Relaxed structures: Sb3Pd on amorphous HfSiO4

The learned potential PET-MAD made the oxide and the electrode by melting and quenching. DFT then relaxed the atoms toward forces of 0.1 eV/Å.

A periodic stack of oxide and electrode (Hf19O76Pd12Sb36Si19), relaxed in r2SCAN:
162
Lattice="10.5 0 0 0 10.5 0 0 0 27.6804" pbc="T T T"
Si 10.105 1.885 0.409
O 1.965 9.361 0.443
O 7.072 7.543 0.552
Hf 9.128 8.496 0.777
O 4.992 9.364 0.871
O 10.033 6.802 1.1
O 5.681 5.122 1.392
O 3.713 6.895 1.417
Hf 5.645 0.977 1.517
Si 6.28 8.612 1.502
O 7.33 9.885 1.573
O 3.466 1.041 1.752
O 3.076 4.286 1.791
Hf 1.51 0.073 2.023
O 10.221 1.707 2
Si 4.151 5.475 2.005
O 8.544 4.856 2.128
O 10.054 9.698 2.059
O 7.428 1.863 2.461
Si 9.476 6.131 2.467
O 5.198 2.675 2.601
Hf 6.906 3.877 2.631
Hf 3.274 2.659 2.939
O 8.525 7.451 2.877
O 6.055 8.089 3.014
Hf 8.765 0.546 3.15
O 2.154 9.169 3.202
O 4.327 5.542 3.615
O 0.043 5.92 3.622
O 1.694 1.356 3.686
Si 7.429 8.087 3.934
O 7.899 9.572 4.247
O 6.819 4.546 4.416
O 9.258 1.404 4.807
Si 2.392 8.78 4.756
O 3.649 2.248 4.881
O 3.663 7.77 4.932
Si 3.858 6.162 5.047
Si 2.418 1.255 5.202
O 7.261 7.077 5.161
O 1.099 8.025 5.368
O 2.481 5.446 5.488
Hf 0.632 6.108 5.5
O 2.742 10.194 5.507
O 9.911 4.145 5.629
Si 6.653 5.631 5.613
O 5.105 5.819 6.029
O 1.421 1.857 6.313
Hf 10.024 2.194 6.393
O 7.534 5.119 6.849
Si 9.109 4.745 6.987
O 9.976 6.09 7.167
O 9.209 3.389 7.848
Sb 9.509 10.15 8.19
Sb 5.935 2.804 8.909
Sb 2.148 7.136 8.859
Sb 4.876 8.194 8.881
Sb 3.063 10.463 8.898
Sb 7.03 0.158 9.689
Pd 0.946 9.35 9.989
Sb 10.449 1.599 10.081
Sb 6.489 5.307 10.335
Sb 9.218 7.932 10.505
Sb 3.646 2.192 10.58
Sb 9.55 4.739 10.698
Sb 2.519 5.295 10.925
Pd 7.857 2.408 10.996
Sb 4.906 8.165 11.758
Pd 7.36 9.447 12.033
Sb 2.506 9.917 12.119
Pd 4.806 5.528 12.329
Sb 5.676 2.857 12.56
Sb 9.229 0.78 12.671
Pd 10.487 8.84 12.789
Pd 7.637 4.848 12.858
Sb 1.201 6.53 13.182
Sb 10.153 4.031 13.473
Sb 8.328 7.428 13.644
Sb 2.885 3.173 14.443
Sb 6.561 10.236 14.48
Sb 5.75 5.778 14.813
Pd 3.127 6.013 14.756
Pd 5.293 2.051 15.076
Sb 3.943 8.738 15.235
Sb 7.623 3.341 15.309
Pd 9.005 0.988 15.38
Sb 0.626 9.758 15.374
Pd 2.821 0.809 16.035
Pd 6.883 7.969 15.995
Sb 0.594 2.454 16.405
Sb 9.369 6.571 16.488
Pd 4.276 4.262 16.599
Sb 1.835 5.327 16.919
Sb 7.98 10.021 17.345
Sb 5.441 1.887 17.741
Sb 5.891 6.14 17.752
Sb 8.21 4.388 17.964
Sb 10.488 8.73 18.044
Sb 4.151 9.69 17.967
Sb 1.759 0.943 18.568
Sb 3.372 3.404 19.03
O 6.001 6.403 20.292
O 6.919 9.166 20.676
O 4.448 0.243 21.035
Si 6.652 7.626 21.098
O 2.644 6.23 21.569
O 5.348 4.022 21.685
Hf 4.573 5.912 21.819
O 8.016 7.092 21.829
O 1.917 10.25 21.932
Si 3.289 0.566 22.07
O 8.076 3.479 22.06
O 0.085 6.822 22.153
O 5.403 7.842 22.176
O 9.612 9.275 22.188
Hf 5.973 10.064 22.178
O 6.637 1.486 22.387
Si 6.487 3.17 22.365
O 2.993 2.103 22.47
O 1.035 4.344 22.483
Si 1.38 5.914 22.513
Si 9.312 7.724 22.507
O 10.435 1.694 22.989
Hf 0.462 10.227 23.221
O 4.089 10.365 23.439
Hf 8.643 2.394 23.584
Hf 1.605 2.88 23.637
O 4.412 5.766 23.75
O 6.985 9.28 23.808
O 6.582 3.406 24.003
O 1.669 6.274 24.1
O 9.12 7.75 24.194
O 1.11 8.914 24.596
O 2.023 0.914 24.719
Si 3.608 0.412 24.91
O 9.589 3.516 24.887
Si 7.671 8.324 24.882
O 2.433 3.862 25.091
O 9.958 0.315 25.187
O 7.641 1.437 25.242
O 4.554 1.608 25.316
Hf 3.402 5.569 25.358
O 7.107 6.97 25.495
Hf 0.462 7.152 25.519
Hf 5.994 2.817 25.844
Si 8.571 0.368 26.017
O 3.361 9.77 26.04
O 9.801 5.723 26.217
O 7.944 9.358 26.183
Si 9.221 4.242 26.305
O 4.985 4.494 26.295
Hf 1.245 10.125 26.33
O 2.156 6.928 26.538
O 4.694 6.991 26.493
O 7.594 4.272 26.593
O 10.345 8.652 26.859
Hf 6.316 5.952 26.985
O 8.925 0.867 27.522
O 9.893 3.36 27.501
O 1 1.2 27.598
O 6.052 1.849 27.622
Hf 3.486 8.142 27.615

A periodic stack of oxide and electrode (Hf19O76Pd12Sb36Si19), relaxed in r2SCAN:
162
Lattice="10.5 0 0 0 10.5 0 0 0 27.5384" pbc="T T T"
Hf 10.255 4.196 0.011
O 5.476 0.309 0.288
O 9.216 0.511 0.35
O 1.74 3.951 0.258
O 2.893 9.881 0.363
O 4.203 4.777 0.497
O 2.053 6.997 0.483
O 3.687 2.124 0.83
O 7.886 8.293 0.911
Hf 6.085 8.939 0.891
Si 3.126 3.686 0.993
Hf 1.528 8.827 1.225
Hf 8.945 6.786 1.542
O 10.251 2.587 1.566
Si 9.972 1.013 1.681
O 6.224 3.298 1.778
Hf 5.38 1.587 1.922
O 9.95 4.985 1.996
O 0.801 0.167 2.077
O 7.3 5.784 2.097
O 6.72 0.046 2.45
O 5.104 8.281 2.488
O 3.048 3.805 2.596
O 10.365 7.915 2.625
Si 6.793 4.437 2.816
O 9.085 0.919 3.058
O 2.743 9.287 3.154
Hf 9.941 3.62 3.468
O 8.004 3.658 3.535
Si 7.854 10.479 3.607
O 4.606 1.485 3.737
Si 4.113 8.518 3.685
O 5.633 4.773 3.92
O 8.331 8.948 3.888
O 1.396 2.301 4.047
Si 2.333 3.681 4.008
Hf 1.655 0.238 4.119
O 1.207 4.838 4.142
Si 9.849 8.375 4.129
O 3.616 7.189 4.461
O 0.199 9.623 4.684
O 4.796 9.461 4.857
O 7.332 0.669 4.962
O 9.873 7.102 5.113
O 3.451 3.763 5.154
Si 4.967 4.381 5.337
Hf 5.573 1.311 5.444
O 9.779 4.014 5.449
O 2.58 10.365 5.812
O 5.775 3.17 6.035
Hf 0.314 5.577 5.951
Si 3.579 6.772 6.046
O 4.798 5.707 6.267
Si 3.944 9.644 6.286
O 2.173 6.135 6.402
O 3.817 8.158 6.912
O 4.847 0.269 6.998
Sb 9.29 0.866 7.863
Sb 8.354 3.58 7.919
Sb 1.368 2.797 8.479
Pd 10.381 5.095 8.716
Sb 8.349 7.053 8.804
Sb 0.678 7.701 9.011
Sb 7.001 10.152 9.128
Sb 6.001 4.024 9.813
Pd 9.735 2.488 10.044
Sb 3.996 7.607 10.243
Sb 3.691 0.493 10.265
Sb 2.978 4.089 10.474
Pd 7.262 6.072 11.067
Pd 1.906 9.106 11.052
Pd 1.539 6.303 11.188
Sb 7.4 1.596 11.258
Sb 9.753 4.832 11.383
Sb 8.061 8.657 11.398
Sb 0.715 0.944 11.527
Pd 5.545 8.435 12.313
Pd 6.211 3.589 12.511
Pd 4.965 0.855 12.612
Sb 4.916 5.881 12.694
Sb 0.247 8.024 12.786
Sb 2.875 2.429 12.928
Sb 3.35 9.417 13.478
Pd 7.432 10.345 13.451
Sb 7.813 5.463 13.662
Sb 2.238 6.059 14.043
Sb 9.818 0.275 14.306
Sb 10.032 3.163 14.569
Sb 6.272 2.099 14.714
Pd 4.52 7.372 14.856
Sb 7.089 8.161 14.984
Pd 2.022 3.635 15.161
Pd 5.258 10.191 15.322
Sb 4.254 3.509 16.529
Sb 0.641 6.464 16.657
Sb 2.826 10.203 16.679
Sb 8.103 3.678 16.752
Sb 10.056 10.186 17.163
Sb 5.021 6.332 17.26
Sb 0.671 3.645 17.435
Sb 8.493 7.657 17.539
Sb 6.015 10.196 17.803
Sb 2.692 7.652 18.266
Sb 8.224 1.412 18.496
Sb 3.867 1.551 18.622
O 0.633 0.939 20.65
O 1.34 8.789 20.855
O 0.047 3.6 21.006
O 5.171 2.817 21.333
O 10.218 6.231 21.315
O 8.04 4.589 21.378
Si 0.792 2.289 21.602
Si 0.757 10.107 21.558
O 2.427 2.519 21.68
Si 9.612 4.772 21.708
O 9.844 9.369 22.099
Si 3.949 2.186 22.193
Hf 6.321 4.165 22.29
Hf 0.839 7.491 22.335
O 4.123 0.597 22.457
O 5.089 5.636 22.583
O 2.867 7.985 22.801
O 0.013 1.79 22.939
O 1.603 10.352 22.966
O 1.727 5.75 23.244
O 9.85 4.654 23.327
O 4.215 2.998 23.608
Hf 3.69 6.405 23.728
Hf 3.535 9.709 23.712
Hf 8.921 9.203 23.817
O 7.316 10.398 23.751
O 7.053 3.808 24.046
O 7.698 7.641 23.965
O 1.553 3.31 24.117
Si 0.77 4.684 24.1
O 0.027 7.844 24.238
O 4.994 7.996 24.298
Hf 1.053 1.413 24.621
Si 6.457 7.662 25.004
O 5.021 0.227 25.124
Si 6.633 0.044 25.195
O 9.796 0.005 25.179
Si 3.9 3.318 25.17
O 2.468 10.403 25.243
O 3.731 4.95 25.268
O 2.608 7.219 25.46
O 0.519 5.172 25.627
O 6.363 6.21 25.737
O 2.823 2.268 25.803
Hf 6.792 4.235 25.901
O 6.833 9.037 25.929
O 7.561 1.133 26.015
O 5.231 2.99 26.064
Hf 0.679 7.253 26.123
O 10.287 2.192 26.154
Si 9.165 1.002 26.34
Hf 3.746 0.686 26.762
O 8.351 3.862 26.962
Hf 3.664 6.398 27.037
O 4.93 7.783 27.348
O 0.311 8.814 27.257
O 9.768 6.271 27.364

A periodic stack of oxide and electrode (Hf19O76Pd12Sb36Si19), relaxed in r2SCAN:
162
Lattice="10.5 0 0 0 10.5 0 0 0 27.3678" pbc="T T T"
O 5.787 9.963 0.039
Hf 1.266 2.454 0.364
O 3.255 5.79 0.41
O 9.854 2.199 0.502
Hf 0.196 6.86 0.906
Si 2.366 9.553 0.917
O 8.271 10.144 0.897
O 5.418 7.572 1.178
O 1.532 8.221 1.238
Si 5.283 9.175 1.368
O 1.458 0.345 1.485
O 9.1 7.593 1.547
O 3.756 9.532 1.74
O 7.675 3.064 1.855
Hf 4.39 6.121 1.917
O 2.29 2.95 2.023
O 4.853 3.973 2.051
O 0.478 5.305 2.127
Si 6.442 3.853 2.546
O 6.226 9.599 2.609
Hf 8.375 9.103 2.653
Si 3.667 2.934 2.781
O 6.649 5.467 2.771
O 4.495 1.569 2.853
Si 0.79 0.277 3.061
O 10.208 9.612 3.173
O 0.049 1.682 3.336
O 3.318 6.758 3.398
Hf 8.724 2.28 3.709
Si 0.179 5.349 3.705
O 7.84 0.556 3.791
O 6.504 3.041 3.945
O 9.054 5.155 3.891
O 2.051 0.023 4.03
Hf 5.751 0.624 4.029
O 7.799 7.593 3.963
Si 7.64 6.026 4.067
O 3.502 3.674 4.214
O 0.773 6.758 4.27
O 0.899 4.168 4.577
Si 2.345 6.938 4.706
O 4.54 9.766 4.691
Si 3.006 9.864 5.172
Si 2.369 4.14 5.312
O 6.914 5.359 5.351
O 2.5 8.343 5.461
O 8.476 2.675 5.586
O 2.695 5.692 5.701
O 5.459 1.696 5.798
Hf 6.704 3.482 5.996
O 2.997 0.32 6.468
O 2.521 3.149 6.554
Hf 3.958 1.907 7.161
O 5.236 3.66 7.401
Sb 7.159 10.301 7.843
Sb 8.868 4.049 8.376
Sb 9.737 1.241 8.687
Sb 5.402 8.166 8.754
Sb 5.998 4.617 9.138
Sb 9.534 8.273 9.084
Pd 4.984 0.381 9.344
Sb 2.409 8.778 9.28
Pd 7.255 2.204 9.612
Sb 2.299 1.105 9.729
Pd 8.233 10.119 10.445
Sb 4.661 2.564 10.77
Sb 9.402 5.601 10.802
Sb 5.858 8.909 11.502
Sb 9.999 1.622 11.565
Sb 1.633 4.723 11.566
Sb 2.988 7.861 11.977
Sb 7.719 3.425 12.081
Pd 6.437 1.002 12.156
Sb 5.499 5.582 12.221
Sb 9.545 8.493 12.178
Pd 2.073 2.107 12.376
Pd 7.232 7.352 13.145
Sb 2.565 10.231 13.578
Pd 10.443 0.094 13.691
Sb 4.682 2.111 13.877
Sb 0.679 6.124 13.887
Sb 7.828 0.268 14.27
Pd 6.607 4.38 14.383
Sb 0.949 2.799 14.809
Sb 5.209 8.246 14.968
Sb 8.499 6.077 15.168
Pd 4.175 0.12 15.734
Pd 7.743 8.579 15.717
Sb 4.587 5.261 15.885
Sb 7.621 2.569 15.989
Pd 1.88 5.154 16.044
Sb 2.304 7.813 16.14
Sb 10.287 9.361 16.056
Pd 3.402 2.753 16.2
Sb 1.466 1.094 17.152
Sb 10.25 5.334 17.591
Sb 5.983 9.379 17.589
Sb 5.414 1.766 17.666
Sb 9.549 2.596 18.097
Sb 2.582 4.02 18.404
Sb 5.001 5.595 18.716
Sb 3.648 8.116 18.699
O 1.493 5.466 20.565
O 0.777 8.418 20.594
Si 0.829 6.861 21.068
O 3.594 0.412 21.207
O 9.77 6.48 21.2
O 8.951 9.693 21.205
O 6.277 9.846 21.156
O 0.939 0.284 21.564
Si 0.018 9.452 21.645
O 2.075 2.687 21.678
Si 4.756 9.907 21.811
Si 2.293 1.104 21.932
O 4.269 8.378 21.895
Si 7.588 9.216 21.944
O 7.019 4.755 22.197
O 7.525 7.619 22.34
Hf 1.608 4.508 22.423
O 9.784 3.827 22.5
O 1.723 6.91 22.49
O 3.586 5.135 22.572
Hf 8.64 5.714 22.581
O 8.109 1.733 23.087
O 10.377 8.798 23.135
Hf 5.352 4.428 23.202
O 4.948 -0.001 23.309
O 5.617 2.537 23.281
Hf 3.768 7.211 23.419
Si 9.31 2.655 23.528
O 7.386 9.7 23.512
O 2.52 1.01 23.614
O 0.082 1.713 23.84
O 0.123 5.684 23.83
O 5.534 6.335 23.947
Hf 6.552 1.051 24.099
O 2.469 8.814 24.077
O 1.945 3.553 24.334
Hf 0.876 7.582 24.346
Hf 6.874 7.846 24.444
Si 1.511 1.989 24.507
O 8.226 6.263 24.567
O 2.566 6.4 24.926
O 4.927 8.506 24.866
O 8.92 3.35 25.017
Hf 3.685 10.068 25.047
O 4.618 4.099 25.228
O 4.814 1.318 25.52
Hf 9.653 5.211 25.662
O 7.561 0.922 26.016
O 1.549 1.459 26.003
O 7.624 8.727 26.043
Hf 2.798 4.826 26.098
Si 4.78 2.78 26.243
O 0.074 6.997 26.216
O 0.922 4.313 26.729
O 2.744 9.691 26.744
Si 7.383 10.046 26.941
O 3.377 2.999 27.029
Hf 8.159 2.839 27.117
O 6.132 3.013 27.057
O 8.589 4.778 27.213

A periodic stack of oxide and electrode (Hf19O76Pd12Sb36Si19), relaxed in r2SCAN:
162
Lattice="10.5 0 0 0 10.5 0 0 0 27.029" pbc="T T T"
O 9.542 2.134 0.048
O 4.26 3.341 0.028
Si 0.634 1.941 0.229
O 0.935 0.358 0.501
O 2.315 5.218 0.502
O 10.019 6.997 0.491
Hf 5.216 1.489 0.775
O 3.777 10.217 0.779
O 6.908 2.522 0.883
Si 8.462 2.829 1.056
O 8.803 4.387 1.115
Hf 1.337 6.811 1.189
O 7.167 7.434 1.31
O 1.172 2.692 1.584
O 4.521 5.522 1.61
O 9.641 9.365 1.615
Si 0.564 9.998 1.82
Hf 3.16 3.736 1.905
Hf 8.785 6.136 2.026
O 1.821 8.866 1.981
O 6.457 0.257 2.192
O 3.997 2.029 2.211
Si 3.424 9.447 2.166
O 4.584 8.378 2.282
O 8.829 1.977 2.505
O 0.186 6.091 2.757
Si 7.477 1.13 3.144
O 0.624 0.363 3.183
Si 4.368 5.919 3.212
Hf 6.344 8.461 3.289
O 2.787 6.471 3.375
O 1.845 3.942 3.532
Hf 0.482 2.46 3.594
O 8.073 5.081 3.581
O 8.364 7.71 3.599
O 3.254 10.257 3.573
O 4.24 4.341 3.717
O 5.597 6.71 3.872
O 6.799 2.257 4.046
O 8.109 10.444 4.078
Hf 1.21 5.678 4.54
O 10.163 3.957 4.693
O 0.378 8.291 4.693
O 5.493 9.471 4.752
Si 9.324 7.802 4.92
O 1.755 1.787 4.969
Si 8.757 4.772 4.977
Si 4.195 10.394 4.993
Hf 1.266 10.193 5.101
O 4.564 1.425 5.351
Hf 3.368 3.309 5.361
O 9.566 6.227 5.443
Si 8.505 10.409 5.695
O 10.045 0.425 5.788
O 2.271 4.888 5.931
Hf 6.496 2.538 5.965
O 8.534 8.777 5.961
O 3.017 9.854 5.979
O 7.877 4.01 6.052
O 4.993 3.752 6.303
O 7.474 0.812 6.508
Sb 0.631 8.688 8.291
Sb 3.107 2.771 8.586
Sb 4.59 6.421 8.561
Sb 10.27 2.5 9.011
Sb 6.969 3.057 9.334
Sb 3.013 10.243 9.282
Sb 6.149 9.568 9.434
Sb 9.218 10.29 9.618
Sb 7.234 6.055 9.731
Pd 5.034 1.461 10.178
Pd 4.499 4.295 10.229
Sb 0.224 7.035 10.581
Pd 1.885 1.897 10.718
Sb 3.389 6.677 11.082
Pd 4.4 9.166 11.523
Sb 10.451 3.736 11.615
Sb 7.03 8.226 12.027
Pd 9.752 9.171 12.002
Pd 6.071 5.782 12.123
Sb 1.87 10.082 12.058
Sb 7.419 3.539 12.169
Sb 3.782 2.904 12.43
Sb 5.819 0.67 12.634
Sb 9.494 1.115 12.984
Pd 1.368 2.283 13.425
Pd 3.542 0.447 13.962
Sb 10.398 7.991 14.324
Pd 7.459 1.604 14.526
Sb 5.394 5.489 14.726
Pd 7.743 8.957 14.69
Sb 3.027 7.279 14.998
Pd 3.477 3.691 15.068
Sb 0.896 4.067 15.412
Sb 5.099 9.349 15.354
Sb 1.4 10.326 15.402
Sb 8.353 3.965 15.527
Pd 10.08 1.686 15.664
Sb 5.545 2.536 16.112
Sb 8.191 0.074 16.779
Sb 8.985 7.751 16.913
Sb 6.401 6.372 17.342
Sb 2.163 6.95 17.734
Sb 2.878 4.031 17.766
Sb 0.558 2.419 18.094
Sb 4.864 10.382 18.077
Sb 7.301 3.769 18.183
Sb 1.976 10.282 18.174
Sb 4.603 7.645 19.126
O 10.444 8.004 20.027
O 8.302 9.596 20.684
O 7.095 1.344 21.046
O 5.053 2.999 20.982
Si 9.765 9.111 21.037
O 2.044 2.907 21.139
O 0.423 5.601 21.307
Si 0.578 7.171 21.319
O 0.279 10.248 21.492
Si 7.289 10.373 21.7
O 3.278 0.196 21.81
O 1.915 7.875 21.835
O 5.991 9.371 21.804
Si 6.326 2.535 21.86
Hf 3.625 2.1 22.04
O 9.846 7.926 22.288
Hf 1.403 4.224 22.358
O 7.204 3.739 22.464
O 3.144 5.201 22.485
Hf 1.843 9.772 22.644
O 4.796 7.205 22.933
O 5.54 1.752 23.116
Si 5.952 8.345 23.08
O 7.83 0.062 23.213
O 7.353 7.612 23.262
Si 4.111 5.88 23.526
O 2.806 2.854 23.747
O 0.325 3.179 23.676
O 1.372 0.656 24.026
Hf 9.124 7.309 24.199
Si 1.419 2.214 24.376
Hf 7.153 4.326 24.355
O 5.134 4.93 24.374
O 0.716 6.791 24.359
O 2.706 8.784 24.408
O 5.514 9.297 24.366
O 8.73 5.411 24.488
Hf 6.706 0.768 24.723
O 3.207 6.252 24.91
Si 1.991 7.417 25.039
O 7.305 2.592 25.154
O 9.868 8.918 25.222
O 4.925 0.706 25.896
O 7.732 7.593 25.892
Hf 4.121 9.329 25.869
O 1.459 2.429 25.992
O 7.541 10.412 26.34
Hf 4.297 5.215 26.546
O 6.352 5.461 26.565
O 5.083 7.68 26.568
O 2.185 7.848 26.603
Hf 8.839 9.046 26.799
Si 6.563 7.037 26.85

A periodic stack of oxide and electrode (Hf19O76Pd12Sb36Si19), relaxed in r2SCAN:
162
Lattice="10.5 0 0 0 10.5 0 0 0 28.1968" pbc="T T T"
Hf 7.821 6.43 0.112
O 1.227 9.825 0.101
O 9.686 3.084 0.239
O 3.989 8.417 0.419
O 9.029 0.142 0.958
Si 5.194 4.108 1.028
O 6.334 5.278 1
O 3.666 4.781 1.085
Hf 0.317 6.837 1.441
Hf 9.475 1.94 1.742
O 9.117 5.802 1.712
O 2.411 6.752 1.716
Si 1.234 9.941 1.726
O 7.308 7.744 1.76
Hf 7.311 9.796 1.985
O 1.011 4.717 2.14
Si 4.155 8.931 2.051
O 5.376 9.99 2.122
O 0.175 8.772 2.182
O 0.73 0.92 2.257
Si 2.555 5.209 2.264
O 2.723 9.67 2.263
O 5.433 3.309 2.394
O 7.561 1.716 2.511
O 4.531 7.674 2.988
Si 6.717 2.885 3.317
Hf 7.03 6.26 3.272
O 10.001 2.818 3.497
O 7.655 4.248 3.452
O 0.454 6.734 3.522
O 8.318 9.436 3.636
O 3.19 4.852 3.677
Hf 9.985 4.938 3.694
Hf 9.863 8.371 4.234
Hf 0.925 1.577 4.326
O 2.815 1.906 4.297
O 8.673 6.558 4.314
O 0.858 9.98 4.43
O 6.053 2.409 4.696
O 5.95 6.453 4.821
O 3.795 9.515 4.834
O 0.937 4.448 5.039
Hf 4.314 7.556 5.091
Si 2.494 4.933 5.204
Hf 4.254 2.263 5.532
O 2.737 6.47 5.595
O 3.385 3.928 6.112
Si 0.723 9.987 6.118
O 0.394 1.089 6.188
O 10.107 8.817 6.178
Si 3.679 9.784 6.441
O 4.199 0.783 6.804
O 4.503 8.474 6.923
O 2.095 9.655 6.883
Sb 7.43 6.355 8.168
Sb 7.375 9.246 8.193
Sb 4.717 5.853 8.875
Sb 1.815 1.284 9.465
Sb 8.49 2.828 9.642
Sb 5.463 3.241 9.658
Sb 9.603 8.74 9.975
Sb 9.388 5.591 10.626
Pd 6.549 5.682 10.814
Sb 6.809 8.411 10.841
Sb 3.548 10.068 11.01
Pd 3.49 2.406 11.3
Pd 0.151 0.175 11.366
Sb 0.667 2.908 11.47
Sb 8.129 0.944 11.797
Sb 4.27 4.862 12.1
Pd 8.029 3.666 12.208
Pd 5.887 10.219 12.47
Sb 5.579 2.383 13.147
Sb 8.063 6.345 13.175
Sb 2.208 8.816 13.219
Pd 3.646 0.56 13.703
Sb 9.929 9.319 13.659
Pd 9.787 1.623 13.751
Sb 1.643 5.139 14.238
Sb 5.493 8.354 14.431
Sb 9.129 4.151 14.724
Sb 1.602 1.536 14.875
Pd 3.323 3.519 15.345
Sb 5.693 4.998 15.53
Sb 8.045 1.053 15.693
Pd 5.655 2.179 15.806
Sb 2.442 7.335 16.032
Sb 7.937 8.687 16.213
Pd 0.193 8.725 16.302
Sb 4.472 10.356 16.272
Pd 0.146 5.67 16.445
Pd 7.72 3.744 16.973
Sb 1.559 0.236 17.428
Sb 1.951 3.816 17.653
Sb 9.195 1.625 18.293
Sb 5.168 2.779 18.332
Sb 6.063 5.561 18.365
Sb 6.066 9.073 18.389
Sb 0.098 7.402 18.535
Sb 9.475 4.643 18.706
Sb 2.855 6.318 18.749
Sb 6.848 0.948 19.805
O 9.688 9.822 21.001
O 4.96 6.175 21.296
O 7.731 7.791 21.312
O 1.616 1.55 21.587
Si 9.037 8.598 21.829
Hf 10.294 0.963 21.948
O 3.494 3.416 22.008
O 9.148 2.535 22.142
O 7.503 4.705 22.184
O 10.197 7.532 22.167
Hf 6.636 6.445 22.303
Hf 3.597 5.33 22.377
O 1.875 6.187 22.378
Si 2.788 2.073 22.57
O 10.093 4.905 22.686
Si 8.798 3.959 22.792
O 3.884 0.923 22.887
Si 0.372 6.298 22.926
O 8.612 9.359 23.241
O 6.002 9.31 23.636
O 0.185 0.412 23.76
O 4.963 6.074 23.812
O 6.651 1.745 24.046
O 2.105 2.426 24.03
O 7.446 7.144 24.055
Si 7.423 8.737 24.12
Hf 5.152 0.487 24.275
O 8.419 3.705 24.404
O 0.394 6.556 24.525
O 3.184 4.638 24.607
Si 7.023 2.974 25.018
Si 4.678 5.189 25.147
Si 2.154 3.478 25.238
O 5.843 4.081 25.152
Si 0.471 0.081 25.284
O 2.044 0.085 25.635
O 0.658 3.9 25.608
O 7.583 9.308 25.705
O 4.73 1.603 25.843
O 10.375 9.092 25.782
O 4.926 9.488 26.207
O 10.006 0.954 26.318
Hf 0.292 7.14 26.332
O 7.645 2.643 26.463
Hf 9.436 3.573 26.552
O 4.381 5.804 26.594
O 2.275 7.872 26.56
O 2.831 3.107 26.665
Si 6.327 8.962 26.809
O 9.012 5.511 26.901
Si 4.083 2.196 27.174
O 6.531 7.416 27.163
Hf 2.999 9.821 27.175
Hf 9.102 9.885 27.305
O 1.158 6.09 27.853
Hf 3.158 6.664 27.892
O 9.483 7.879 27.943
O 5.152 3.14 27.959
O 7.064 9.824 27.986
O 3.561 0.984 28.088
